Relaxed surfaces of Tl2GaCl9 (C2221)

Miller indices refer to the conventional cell with roughly a = 6.5 Å, b = 37.4 Å, c = 6.1 Å. A slab's termination, or an adsorbate's site, needn't be the most stable one. Unless it was free, the lattice is the bulk crystal's, which may come from another functional.

A (010) slab (18 Cl, 2 Ga and 4 Tl atoms), relaxed in r2SCAN:
24
Lattice="6.1786 0 0 0 6.5549 0 0 0 31.0093" pbc="T T F"
Cl 3.533 1.776 7.186
Cl 5.735 4.779 7.186
Ga 4.634 3.277 8.181
Cl 6.031 2.288 9.733
Cl 3.237 4.267 9.733
Tl 4.634 3.277 11.72
Cl 3.162 1.164 11.848
Cl 6.105 5.391 11.848
Cl 6.111 2.108 13.58
Cl 3.156 4.447 13.58
Tl 4.634 0 13.729
Cl 3.089 1.156 15.505
Cl 0 5.399 15.505
Tl 1.545 0 17.281
Cl 0.067 2.108 17.429
Cl 3.022 4.447 17.429
Cl 3.016 1.164 19.161
Cl 0.073 5.391 19.161
Tl 1.545 3.277 19.29
Cl 0.148 2.288 21.277
Cl 2.942 4.267 21.277
Ga 1.545 3.277 22.828
Cl 2.646 1.776 23.824
Cl 0.444 4.779 23.824

A (010) slab (18 Cl, 2 Ga and 4 Tl atoms), relaxed in r2SCAN:
24
Lattice="6.1786 0 0 0 6.5549 0 0 0 33.1977" pbc="T T F"
Cl 2.335 0.292 6.74
Tl 1.904 0.097 9.054
Cl 0.263 2.231 9.137
Cl 3.309 4.394 9.316
Cl 0.219 5.554 10.608
Cl 3.219 1.195 10.944
Tl 1.658 3.347 10.966
Cl 0.125 2.392 12.86
Cl 2.868 4.383 13.049
Ga 1.434 3.331 14.514
Cl 2.517 1.798 15.486
Cl 0.254 4.771 15.515
Cl 5.606 1.48 17.712
Cl 3.343 5.061 17.683
Ga 4.523 6.502 18.684
Cl 5.958 5.45 20.149
Cl 3.214 0.885 20.338
Tl 4.747 6.486 22.231
Cl 0.13 2.082 22.254
Cl 3.309 4.278 22.59
Cl 0.22 5.439 23.882
Cl 3.353 1.047 24.06
Tl 4.993 3.181 24.143
Cl 5.425 2.986 26.458

A (010) slab (36 Cl, 4 Ga and 8 Tl atoms), relaxed in r2SCAN with the first 26 atoms held:
48
Lattice="6.1786 0 0 0 6.5549 0 0 0 49.807" pbc="T T F"
Cl 3.089 1.157 15.505
Cl 0 5.398 15.505
Tl 1.545 0 17.28
Cl 0.068 2.108 17.428
Cl 3.021 4.447 17.428
Cl 3.017 1.165 19.159
Cl 0.072 5.39 19.159
Tl 1.545 3.277 19.288
Cl 0.153 2.277 21.274
Cl 2.936 4.278 21.274
Ga 1.545 3.277 22.824
Cl 2.671 1.785 23.809
Cl 0.419 4.77 23.809
Cl 5.76 1.492 25.998
Cl 3.508 5.063 25.998
Ga 4.634 0 26.983
Cl 3.242 1 28.533
Cl 6.025 5.555 28.533
Tl 4.634 0 30.519
Cl 6.106 2.112 30.648
Cl 3.162 4.443 30.648
Cl 3.158 1.17 32.379
Cl 6.11 5.385 32.379
Tl 4.634 3.277 32.527
Cl 0 2.12 34.302
Cl 3.089 4.435 34.302
Cl 3.533 1.776 7.186
Cl 5.735 4.779 7.186
Ga 4.634 3.277 8.181
Cl 6.031 2.288 9.733
Cl 3.237 4.267 9.733
Tl 4.634 3.277 11.72
Cl 3.162 1.164 11.848
Cl 6.105 5.391 11.848
Cl 6.111 2.108 13.58
Cl 3.156 4.447 13.58
Tl 4.634 0 13.729
Tl 1.545 3.277 36.078
Cl 3.022 1.169 36.227
Cl 0.067 5.386 36.227
Cl 0.073 2.113 37.959
Cl 3.016 4.441 37.959
Tl 1.545 0 38.087
Cl 2.942 0.99 40.074
Cl 0.148 5.565 40.074
Ga 1.545 0 41.626
Cl 0.444 1.502 42.621
Cl 2.646 5.053 42.621
